Relaxed surfaces of Ti3ZrN3 (R3m)

Miller indices refer to the conventional cell with roughly a = 3.1 Å, c = 29.2 Å. A slab's termination, or an adsorbate's site, needn't be the most stable one. Unless it was free, the lattice is the bulk crystal's, which may come from another functional.

A (10-17) slab (15 N, 15 Ti and 5 Zr atoms), relaxed in r2SCAN with the first 7 atoms held:
35
Lattice="3.0673 0 0 -1.5336 11.6593 0 0 0 24.5329" pbc="T T F"
Ti 0 2.832 12
N 1.534 4.249 12.156
Zr 0 5.896 12.168
N 1.534 7.557 12.17
Ti 0 9.065 12.27
N 1.534 10.553 12.381
Ti 1.534 0.317 12.533
N 1.533 1.413 7.531
Ti -0.001 0.098 7.649
N 1.533 4.751 7.625
Zr 0 3.084 7.653
Ti 0 6.211 7.94
N 1.534 7.723 7.88
Ti 0 9.077 8.126
Ti 1.533 1.425 9.749
N 0 2.837 9.84
Zr 1.534 4.452 9.912
N 0 6.12 9.926
Ti 1.534 7.657 10.061
N 0 9.143 10.174
Ti 1.534 10.593 10.272
Ti 1.533 4.248 14.275
N 0 5.682 14.391
Zr 1.534 7.326 14.434
N 0 8.993 14.483
Ti 1.534 10.48 14.505
N 1.534 0.294 14.602
Ti 0.001 1.746 14.686
Ti 0 5.788 16.451
Ti 1.534 0.193 16.604
Zr 0 8.817 16.653
N 0 1.714 16.841
Ti 1.534 3.017 16.826
N 1.534 7.154 16.755
N 1.534 10.428 16.762

A (1 0 -1 10) slab (18 N, 18 Ti and 6 Zr atoms), relaxed in r2SCAN with the first 14 atoms held:
42
Lattice="3.0673 0 0 0 13.2636 0 0 0 25.9142" pbc="T T F"
N 1.534 7.681 11.547
Ti 0 9.109 11.455
Ti 0 6.195 11.69
N 1.534 4.692 11.848
Zr 0 3.054 12.127
N 1.534 1.43 12.394
Ti 0 0.007 12.481
Ti 1.534 10.882 13.433
N 0 9.454 13.524
Ti 1.534 7.968 13.667
N 0 6.466 13.825
Zr 1.534 4.828 14.105
N 0 3.203 14.372
Ti 1.534 1.78 14.459
N 1.534 4.166 7.611
Ti 0 5.512 7.663
N 1.534 1.164 7.843
Ti 0 2.651 7.917
Zr 0 12.775 8.154
N 1.534 11.109 8.31
Ti 0 9.805 8.6
Ti 1.534 7.365 9.521
N 0 5.927 9.606
Ti 1.534 4.45 9.773
N 0 2.9 9.878
Zr 1.534 1.247 10.151
N 0 12.894 10.346
Ti 1.534 11.482 10.493
Ti 0 12.666 15.318
N 1.534 11.217 15.476
Ti 0 9.737 15.621
N 1.534 8.265 15.848
Zr 0 6.605 16.069
Ti 0 3.548 16.403
N 1.534 4.965 16.36
Ti 1.534 1.019 17.244
N 0 12.984 17.444
Ti 1.534 11.452 17.461
N 0 10.07 17.854
Zr 1.534 8.469 18.006
Ti 1.534 5.472 18.297
N 0 6.836 18.394

A (10-14) slab (15 N, 15 Ti and 5 Zr atoms), relaxed in r2SCAN with the first 13 atoms held:
35
Lattice="3.0673 0 0 0 10.4912 0 0 0 27.4834" pbc="T T F"
Ti 1.534 6.935 11.601
N 0 8.365 12.028
Ti 0 1.802 12.501
Ti 1.534 9.722 12.482
N 1.534 3.153 12.957
Zr 0 4.758 13.322
N 1.534 6.381 13.681
Ti 0 7.832 14.101
N 1.534 9.262 14.529
Ti 0 0.128 14.983
Ti 1.534 2.699 15.001
N 0 4.049 15.457
Zr 1.534 5.655 15.822
Ti 0 0.178 7.726
N 1.534 1.419 7.793
Zr 0 3 8.31
N 1.534 4.616 8.637
Ti 0 5.945 9.252
N 1.534 7.398 9.539
Ti 1.534 0.919 9.982
Ti 0 8.742 9.955
N 0 2.268 10.419
Zr 1.534 3.827 10.811
N 0 5.46 11.179
N 0 7.274 16.235
Ti 1.534 8.737 16.572
N 0 10.144 16.973
Ti 1.534 1.05 17.399
Ti 0 3.725 17.563
N 1.534 5.086 18.021
Zr 0 6.679 18.316
N 1.534 8.191 18.766
Ti 0 9.612 18.919
N 1.534 0.511 19.51
Ti 0 1.727 19.676
